Relaxed structures: Fm-3m Ag(100) on Pm-3m VIr3(100)

9 cells of Ag(100) on 5 of VIr3(100), with [01-1] along [012]; the film is strained by −1.9% and −1.9% in the plane and +2.6% along its normal. The learned potential PET-MAD placed the film on the substrate, for up to three pairs of terminations. DFT then relaxed up to 6 Å on each side of the interface, with the rest of the substrate held and the rest of the film rigid, and the same atoms of each slab alone.

The interface (Ag54Ir60V20), relaxed in r2SCAN+rVV10:
134
Lattice="3.7997 7.5993 0 -7.5993 3.7997 0 0 0 40.32" pbc="T T F"
Ir -3.798 1.901 7.198
Ir 0.002 1.901 7.198
Ir -5.693 3.799 7.199
Ir -1.894 3.799 7.199
Ir -3.798 5.701 7.198
Ir 0.002 5.701 7.198
Ir -5.693 7.599 7.199
Ir -1.894 7.599 7.199
Ir 1.906 7.599 7.199
Ir -3.798 9.5 7.198
V -7.594 3.8 8.917
V -3.795 3.8 8.917
V 0.005 3.8 8.917
V -3.795 7.6 8.917
V 0.005 7.6 8.917
Ir -1.901 1.899 8.982
Ir -5.701 5.699 8.982
Ir -1.901 5.699 8.982
Ir 1.898 5.699 8.982
Ir -1.901 9.498 8.982
Ir -3.8 1.899 10.905
Ir 0 1.9 10.905
Ir -5.7 3.8 10.905
Ir -1.9 3.8 10.905
Ir 1.899 3.8 10.905
Ir -3.8 5.699 10.905
Ir 0 5.699 10.905
Ir -1.9 7.6 10.905
Ir 1.899 7.6 10.905
Ir -3.799 9.499 10.905
V 0 0 12.782
Ir -1.9 1.9 12.782
V -3.8 3.8 12.782
V 0 3.8 12.782
Ir -5.699 5.699 12.782
Ir -1.9 5.7 12.782
Ir 1.9 5.7 12.782
V -3.8 7.599 12.782
V 0 7.599 12.782
Ir -1.9 9.499 12.782
Ir -3.8 1.9 14.682
Ir 0 1.9 14.682
Ir -5.7 3.8 14.682
Ir -1.9 3.8 14.682
Ir 1.9 3.8 14.682
Ir -3.8 5.7 14.682
Ir 0 5.7 14.682
Ir -1.9 7.599 14.682
Ir 1.9 7.599 14.682
Ir -3.8 9.499 14.682
V -3.799 3.796 16.526
V 0.001 3.8 16.533
V -3.798 7.604 16.527
V 0.005 7.601 16.528
V 3.797 7.598 16.528
Ir -1.901 1.887 16.577
Ir -5.704 5.7 16.573
Ir -1.896 5.7 16.573
Ir 1.901 5.713 16.577
Ir -1.9 9.499 16.573
Ir -0.016 1.902 18.511
Ir -5.712 3.803 18.503
Ir -1.902 3.789 18.49
Ir 1.903 3.812 18.49
Ir -3.799 5.7 18.511
Ir 0.017 5.699 18.511
Ir -1.887 7.597 18.503
Ir -3.801 9.505 18.507
Ir 0.002 9.494 18.506
Ir 1.9 7.6 18.561
V -7.575 3.833 20.329
V -3.839 3.805 20.255
V 0 3.8 20.258
Ir -5.712 5.734 20.335
Ir -1.887 5.666 20.335
V -3.759 7.595 20.254
V -0.023 7.567 20.329
Ir -1.898 9.5 20.347
Ir -1.937 1.932 20.407
Ir 1.938 5.669 20.407
Ag -0.11 2.186 22.504
Ag -2.385 3.996 22.514
Ag -5.447 4.252 22.544
Ag 0.11 5.417 22.501
Ag -2.149 7.152 22.543
Ag -5.216 7.408 22.51
Ag 1.902 7.601 22.526
Ag -0.267 9.345 22.529
Ag -3.531 9.655 22.525
Ag -3.791 5.709 24.486
Ag -2.219 1.992 24.624
Ag 2.231 5.606 24.622
Ag 0.111 0.337 24.656
Ag -0.097 7.261 24.657
Ag 1.162 2.997 24.843
Ag -1.148 4.601 24.843
Ag -4.87 3.055 24.863
Ag -2.702 8.367 24.86
Ag -3.073 3.839 26.824
Ag -5.645 5.003 26.835
Ag -1.933 6.407 26.832
Ag -4.504 7.572 26.819
Ag 1.91 7.6 26.767
Ag -0.604 2.495 26.895
Ag 0.621 5.107 26.895
Ag -0.588 8.887 26.909
Ag -3.188 10.121 26.912
Ag 0.011 0.637 28.946
Ag -2.522 1.904 28.946
Ag -5.055 3.171 28.946
Ag 1.277 3.171 28.946
Ag -1.256 4.437 28.946
Ag -3.789 5.704 28.946
Ag 2.544 5.704 28.946
Ag 0.011 6.97 28.946
Ag -2.522 8.237 28.946
Ag -0.626 2.534 31.047
Ag -3.159 3.801 31.047
Ag -5.692 5.068 31.047
Ag 0.641 5.068 31.047
Ag -1.893 6.334 31.047
Ag -4.426 7.601 31.047
Ag 1.907 7.601 31.047
Ag -0.626 8.867 31.047
Ag -3.159 10.134 31.047
Ag 0.007 0.636 33.111
Ag -2.526 1.903 33.111
Ag -5.059 3.169 33.111
Ag 1.274 3.169 33.111
Ag -1.26 4.436 33.111
Ag -3.793 5.702 33.111
Ag 2.54 5.702 33.111
Ag 0.007 6.969 33.111
Ag -2.526 8.235 33.111

The strained slab of Fm-3m Ag(100) alone (Ag54), relaxed in r2SCAN+rVV10:
54
Lattice="3.7997 7.5993 0 -7.5993 3.7997 0 0 0 24" pbc="T T F"
Ag -0.616 2.54 6.833
Ag -3.149 3.806 6.833
Ag -5.682 5.073 6.833
Ag 0.651 5.073 6.833
Ag -1.882 6.339 6.833
Ag -4.415 7.606 6.833
Ag 1.917 7.606 6.833
Ag -0.616 8.872 6.833
Ag -3.149 10.139 6.833
Ag 0.018 0.639 8.867
Ag -2.515 1.906 8.867
Ag -5.048 3.172 8.867
Ag 1.284 3.173 8.867
Ag -1.249 4.439 8.867
Ag -3.782 5.706 8.867
Ag 2.551 5.706 8.867
Ag 0.018 6.972 8.867
Ag -2.515 8.239 8.867
Ag -0.615 2.539 10.944
Ag -3.148 3.806 10.944
Ag -5.681 5.072 10.944
Ag 0.652 5.072 10.944
Ag -1.881 6.339 10.944
Ag -4.415 7.606 10.944
Ag 1.918 7.606 10.944
Ag -0.615 8.872 10.944
Ag -3.148 10.139 10.944
Ag 0.019 0.64 13.047
Ag -2.514 1.906 13.047
Ag -5.047 3.173 13.047
Ag 1.286 3.173 13.047
Ag -1.248 4.439 13.047
Ag -3.781 5.706 13.047
Ag 2.552 5.706 13.047
Ag 0.019 6.972 13.047
Ag -2.514 8.239 13.047
Ag -0.618 2.537 15.148
Ag -3.151 3.803 15.148
Ag -5.684 5.07 15.148
Ag 0.649 5.07 15.148
Ag -1.884 6.336 15.148
Ag -4.418 7.603 15.148
Ag 1.915 7.603 15.148
Ag -0.618 8.869 15.148
Ag -3.151 10.136 15.148
Ag 0.015 0.638 17.212
Ag -2.518 1.905 17.212
Ag -5.051 3.171 17.212
Ag 1.282 3.171 17.212
Ag -1.251 4.438 17.212
Ag -3.784 5.704 17.212
Ag 2.548 5.704 17.212
Ag 0.015 6.971 17.212
Ag -2.518 8.237 17.212

The interface (Ag54Ir60V20), relaxed in r2SCAN+rVV10:
134
Lattice="3.7997 7.5993 0 -7.5993 3.7997 0 0 0 40.32" pbc="T T F"
Ir -1.899 1.896 7.169
Ir -5.699 5.696 7.169
Ir -1.899 5.696 7.169
Ir 1.901 5.696 7.169
Ir -1.899 9.495 7.169
V -7.593 3.798 7.279
V -3.793 3.798 7.279
V 0.007 3.798 7.279
V -3.793 7.598 7.279
V 0.007 7.598 7.279
Ir 0.001 1.897 9.042
Ir -5.699 3.798 9.042
Ir -1.899 3.798 9.042
Ir -3.799 5.696 9.042
Ir 0.001 5.696 9.042
Ir -5.699 7.598 9.042
Ir -1.899 7.598 9.042
Ir 1.9 7.598 9.042
Ir -3.799 9.496 9.042
Ir 0.001 9.496 9.042
Ir -1.902 1.898 10.964
V -7.596 3.798 11.047
V -3.796 3.798 11.047
V 0.003 3.798 11.047
Ir -5.701 5.697 10.964
Ir -1.902 5.697 10.964
Ir 1.898 5.697 10.964
V -3.796 7.597 11.047
V 0.003 7.597 11.047
Ir -1.902 9.497 10.964
Ir -3.8 1.9 12.876
Ir 0 1.9 12.876
Ir -5.7 3.8 12.876
Ir -1.9 3.8 12.876
Ir 1.9 3.8 12.876
Ir -3.8 5.7 12.876
Ir 0 5.7 12.876
Ir -1.9 7.599 12.876
Ir 1.9 7.599 12.876
Ir -3.8 9.499 12.876
V 0 0 14.776
Ir -1.9 1.9 14.776
V -3.8 3.8 14.776
V 0 3.8 14.776
Ir -5.699 5.699 14.776
Ir -1.9 5.7 14.776
Ir 1.9 5.7 14.776
V -3.8 7.599 14.776
V 0 7.599 14.776
Ir -1.9 9.499 14.776
Ir -0.001 1.897 16.642
Ir -5.701 3.792 16.643
Ir -1.903 3.801 16.642
Ir -3.8 5.7 16.641
Ir 0.001 5.703 16.642
Ir -5.697 7.598 16.642
Ir -1.899 7.607 16.643
Ir 1.9 7.6 16.641
Ir -3.792 9.498 16.643
Ir -0.007 9.501 16.643
Ir -1.923 1.9 18.544
Ir -5.699 5.678 18.543
Ir -1.901 5.723 18.544
Ir 1.922 5.701 18.544
Ir -1.9 9.499 18.589
V -3.807 3.799 18.68
V 0.001 3.8 18.663
V -3.792 7.602 18.679
V -0.001 7.607 18.68
V -3.798 11.392 18.678
Ir -0.026 1.905 20.337
Ir -1.895 3.827 20.338
Ir 0.027 5.695 20.34
Ir -5.704 7.574 20.338
Ir -3.786 1.92 20.414
Ir -5.72 3.814 20.414
Ir -3.8 5.701 20.354
Ir -1.881 7.586 20.415
Ir 1.901 7.6 20.353
Ir -3.814 9.48 20.415
Ag -1.683 2.387 22.605
Ag -3.947 4.112 22.612
Ag 1.678 5.191 22.619
Ag -1.405 5.481 22.612
Ag -6.194 5.91 22.608
Ag -3.644 7.277 22.625
Ag 3.474 7.439 22.625
Ag 0.316 7.747 22.616
Ag -1.901 9.5 22.597
Ag -0.021 3.813 24.576
Ag -3.703 2.266 24.71
Ag -6.053 3.901 24.71
Ag -1.535 7.517 24.715
Ag -3.886 9.148 24.716
Ag -1.1 1.172 24.925
Ag -2.661 4.928 24.921
Ag 1.11 6.445 24.924
Ag -4.987 6.52 24.925
Ag -1.897 9.514 26.834
Ag 0.696 1.95 26.9
Ag -1.876 3.112 26.891
Ag 1.857 4.523 26.902
Ag -0.715 5.681 26.892
Ag -4.428 4.415 26.964
Ag -3.189 7.022 26.956
Ag 3.204 6.992 26.961
Ag 0.596 8.23 26.96
Ag -1.272 1.283 29.012
Ag -3.805 2.55 29.012
Ag -6.339 3.816 29.012
Ag -0.006 3.816 29.012
Ag -2.539 5.083 29.012
Ag -5.072 6.349 29.012
Ag 1.261 6.349 29.012
Ag -1.272 7.616 29.012
Ag -3.805 8.882 29.012
Ag 0.624 1.913 31.114
Ag -1.909 3.18 31.114
Ag -4.442 4.447 31.114
Ag 1.89 4.447 31.114
Ag -0.643 5.713 31.114
Ag -3.176 6.98 31.114
Ag 3.157 6.98 31.114
Ag 0.624 8.246 31.114
Ag -1.909 9.513 31.114
Ag -1.276 1.282 33.178
Ag -3.809 2.548 33.178
Ag -6.343 3.815 33.178
Ag -0.01 3.815 33.178
Ag -2.543 5.081 33.178
Ag -5.076 6.348 33.178
Ag 1.257 6.348 33.178
Ag -1.276 7.614 33.178
Ag -3.809 8.881 33.178
